Relaxed crystal structures

BaRu2O8 (Fddd), relaxed in r2SCAN:
{"group": "Fddd", "origin": 1, "cell": {"a": 15.068, "b": 12.389, "c": 7.45}, "sites": [["Ba", "8a", 0, 0, 0], ["Ru", "16f", 0, 0.3021, 0], ["O", "32h", 0.0889, 0.2173, 0.043], ["O", "32h", -0.0273, 0.3804, 0.1815]]}

Pb2Ru2O7 (Ima2), relaxed in r2SCAN:
{"group": "Ima2", "cell": {"a": 10.237, "b": 7.684, "c": 7.257}, "sites": [["Pb", "4a", 0, 0, 0.03], ["Pb", "4b", 0.25, 0.7081, 0.2613], ["Ru", "4a", 0, 0.5, 0.0186], ["Ru", "4b", 0.25, 0.2479, 0.2734], ["O", "4b", 0.25, 0.1634, 0.0257], ["O", "8c", 0.4093, 0.7198, 0.0257], ["O", "8c", 0.381, 0.4331, 0.2278], ["O", "8c", 0.3843, 0.4217, 0.8276]]}

LaAgRu4O12 (C2/m), relaxed in r2SCAN:
{"group": "I2/m", "cell": {"a": 5.201, "b": 9.02, "c": 9.996, "beta": 90.64}, "sites": [["La", "2a", 0, 0, 0], ["Ag", "2c", 0, 0, 0.5], ["Ru", "8j", 0.0014, 0.3332, 0.2448], ["O", "4i", 0.3741, 0, 0.1468], ["O", "8j", 0.8108, 0.1842, 0.1451], ["O", "4i", 0.3724, 0, 0.6433], ["O", "8j", 0.8095, 0.1914, 0.6446]]}

PbLaCoRuO6 (Pc), relaxed in r2SCAN:
{"group": "Pn", "cell": {"a": 5.585, "b": 5.574, "c": 7.902, "beta": 90.15}, "sites": [["La", "2a", 0.995, 0.7838, 0.25], ["Pb", "2a", 0.0021, 0.7295, 0.7506], ["Co", "2a", -0.003, 0.255, 0.0014], ["Ru", "2a", 0.4996, 0.7471, 0.0011], ["O", "2a", 0.0593, 0.2383, 0.2568], ["O", "2a", 0.9295, 0.2606, 0.7449], ["O", "2a", 0.7193, 0.0213, 0.0307], ["O", "2a", 0.2963, 0.4673, 0.9623], ["O", "2a", 0.2291, 0.9708, 0.9717], ["O", "2a", 0.7834, 0.5421, 0.0406]]}

SrPbLa2Ni2Ru2O12 (P1), relaxed in r2SCAN:
{"group": "P1", "cell": {"a": 5.558, "b": 5.559, "c": 7.87, "alpha": 89.95, "beta": 90.05, "gamma": 90}, "sites": [["La", "1a", 0.995, 0.781, 0.25], ["La", "1a", 0.4944, 0.2109, 0.7511], ["Pb", "1a", 0.0038, 0.7236, 0.7508], ["Sr", "1a", 0.5045, 0.2701, 0.2518], ["Ni", "1a", 0.9988, 0.2494, 0.0017], ["Ni", "1a", 0.4999, 0.7413, 0.5016], ["Ru", "1a", 0.5008, 0.7422, 0.0032], ["Ru", "1a", -0.0006, 0.2481, 0.5005], ["O", "1a", 0.0572, 0.2317, 0.2563], ["O", "1a", 0.5588, 0.7545, 0.7577], ["O", "1a", 0.9317, 0.2569, 0.7459], ["O", "1a", 0.4299, 0.7392, 0.2476], ["O", "1a", 0.7185, 0.018, 0.0324], ["O", "1a", 0.2187, 0.9726, 0.5321], ["O", "1a", 0.2988, 0.4598, 0.9679], ["O", "1a", 0.7954, 0.5278, 0.4618], ["O", "1a", 0.2312, 0.9645, 0.973], ["O", "1a", 0.7285, 0.0284, 0.4726], ["O", "1a", 0.7807, 0.536, 0.0444], ["O", "1a", 0.285, 0.4502, 0.5372]]}

SrPbLa2Ni2Ru2O12 (R3), relaxed in r2SCAN:
{"group": "R3", "cell": {"a": 5.6, "c": 26.774}, "sites": [["La", "3a", 0, 0, 0.125], ["Sr", "3a", 0, 0, 0.3752], ["La", "3a", 0, 0, 0.6239], ["Pb", "3a", 0, 0, 0.8739], ["Ni", "3a", 0, 0, 0.9998], ["Ni", "3a", 0, 0, 0.4998], ["Ru", "3a", 0, 0, 0.2508], ["Ru", "3a", 0, 0, 0.7493], ["O", "9b", 0.3407, 0.2217, 0.0422], ["O", "9b", 0.3413, 0.2232, 0.5425], ["O", "9b", 0.3204, 0.0892, 0.2926], ["O", "9b", 0.3252, 0.0935, 0.7911]]}

SrPbLa2Ni2Ru2O12 (P1), relaxed in r2SCAN:
{"group": "P1", "cell": {"a": 5.563, "b": 5.567, "c": 9.549, "alpha": 73.17, "beta": 73.34, "gamma": 60.64}, "sites": [["Sr", "1a", 0, 0, 0], ["Pb", "1a", 0.7246, 0.7749, 0.7555], ["La", "1a", 0.2398, 0.2596, 0.2521], ["La", "1a", 0.4957, 0.5096, 0.5045], ["Ni", "1a", 0.3669, 0.3831, 0.878], ["Ni", "1a", 0.869, 0.8835, 0.3777], ["Ru", "1a", 0.1169, 0.1368, 0.6281], ["Ru", "1a", 0.6198, 0.6287, 0.1267], ["O", "1a", 0.0078, 0.5242, 0.0299], ["O", "1a", 0.0843, 0.945, 0.4934], ["O", "1a", 0.1813, 0.3176, 0.7474], ["O", "1a", 0.2391, 0.7168, 0.2406], ["O", "1a", 0.2662, 0.7776, 0.7595], ["O", "1a", 0.477, 0.9839, 0.9921], ["O", "1a", 0.4961, 0.056, 0.5133], ["O", "1a", 0.5529, 0.4412, 0.0119], ["O", "1a", 0.6587, 0.8264, 0.2564], ["O", "1a", 0.7316, 0.2281, 0.7284], ["O", "1a", 0.768, 0.2859, 0.2737], ["O", "1a", 0.9647, 0.4821, 0.4825]]}
